Relaxed structures from a DFT study of SiBr3 adsorbed on W(110)

They can include metastable forms and reference structures, such as a clean host or a free molecule. Learned potentials proposed many of the starting structures, and made any amorphous part.

A slab (Br3SiW64), relaxed in rev-vdW-DF2 with the first 32 atoms held:
68
Lattice="10.9878 0 0 -3.6626 10.3594 0 0 0 25" pbc="T T F"
W 0 0 6
W 2.747 0 6
W 5.494 0 6
W 8.241 0 6
W -0.916 2.59 6
W 1.831 2.59 6
W 4.578 2.59 6
W 7.325 2.59 6
W -1.831 5.18 6
W 0.916 5.18 6
W 3.663 5.18 6
W 6.41 5.18 6
W -2.747 7.769 6
W 0 7.769 6
W 2.747 7.769 6
W 5.494 7.769 6
W 0.916 1.295 8.243
W 3.663 1.295 8.243
W 6.41 1.295 8.243
W 9.156 1.295 8.243
W 0 3.885 8.243
W 2.747 3.885 8.243
W 5.494 3.885 8.243
W 8.241 3.885 8.243
W -0.916 6.475 8.243
W 1.831 6.475 8.243
W 4.578 6.475 8.243
W 7.325 6.475 8.243
W -1.831 9.064 8.243
W 0.916 9.064 8.243
W 3.663 9.064 8.243
W 6.41 9.064 8.243
W 5.489 0.005 10.488
W 8.24 0.001 10.495
W 1.813 2.582 10.476
W 4.571 2.595 10.489
W 7.319 2.593 10.488
W 10.065 2.588 10.488
W -1.819 5.172 10.495
W 0.926 5.172 10.497
W 3.664 5.199 10.476
W 6.412 5.179 10.483
W -2.743 7.767 10.485
W 0.011 7.76 10.495
W 2.746 7.776 10.488
W 5.501 7.771 10.49
W -0.914 10.357 10.483
W 7.326 10.352 10.49
W 0.912 1.27 12.633
W 9.142 1.28 12.646
W 8.211 3.873 12.649
W -0.923 6.48 12.637
W 4.601 6.485 12.633
W 0.916 9.097 12.649
W 3.672 9.083 12.646
W 3.663 1.295 12.666
W 6.4 1.301 12.661
W -0.034 3.862 12.727
W 2.765 3.871 12.666
W 5.494 3.884 12.666
W 1.841 6.515 12.726
W 7.33 6.471 12.655
W -1.827 9.061 12.655
W 6.417 9.059 12.663
Si 2.194 4.282 15.005
Br -0.132 3.746 15.437
Br 1.917 6.652 15.436
Br 3.17 3.592 16.927

A slab (Br3SiW64), relaxed in rev-vdW-DF2 with the first 32 atoms held:
68
Lattice="10.9878 0 0 -3.6626 10.3594 0 0 0 25" pbc="T T F"
W 0 0 6
W 2.747 0 6
W 5.494 0 6
W 8.241 0 6
W -0.916 2.59 6
W 1.831 2.59 6
W 4.578 2.59 6
W 7.325 2.59 6
W -1.831 5.18 6
W 0.916 5.18 6
W 3.663 5.18 6
W 6.41 5.18 6
W -2.747 7.769 6
W 0 7.769 6
W 2.747 7.769 6
W 5.494 7.769 6
W 0.916 1.295 8.243
W 3.663 1.295 8.243
W 6.41 1.295 8.243
W 9.156 1.295 8.243
W 0 3.885 8.243
W 2.747 3.885 8.243
W 5.494 3.885 8.243
W 8.241 3.885 8.243
W -0.916 6.475 8.243
W 1.831 6.475 8.243
W 4.578 6.475 8.243
W 7.325 6.475 8.243
W -1.831 9.064 8.243
W 0.916 9.064 8.243
W 3.663 9.064 8.243
W 6.41 9.064 8.243
W 2.758 0.003 10.486
W 5.499 0 10.494
W 8.258 0.022 10.456
W -0.907 2.588 10.491
W 1.833 2.585 10.498
W 4.575 2.596 10.492
W 7.322 2.6 10.483
W 0.899 5.156 10.461
W 3.666 5.187 10.485
W 6.385 5.187 10.489
W 9.146 5.181 10.495
W -2.744 7.766 10.498
W -0.007 7.767 10.497
W 2.744 7.768 10.482
W 5.494 7.771 10.502
W -3.648 10.343 10.481
W 3.717 1.245 12.649
W 9.147 1.299 12.629
W 8.236 3.864 12.646
W 1.791 6.426 12.634
W 0.933 1.254 12.685
W 6.399 1.319 12.661
W -0.068 3.914 12.674
W 2.778 3.858 12.674
W 5.474 3.901 12.654
W -0.873 6.428 12.678
W 4.559 6.502 12.736
W 7.267 6.484 12.685
W -1.815 9.095 12.686
W 0.959 9.06 12.723
W 3.713 9.134 12.66
W 6.385 9.098 12.652
Si 2.734 7.774 14.456
Br 1.25 2.977 14.763
Br -2.181 7.391 14.758
Br 2.702 7.738 16.702
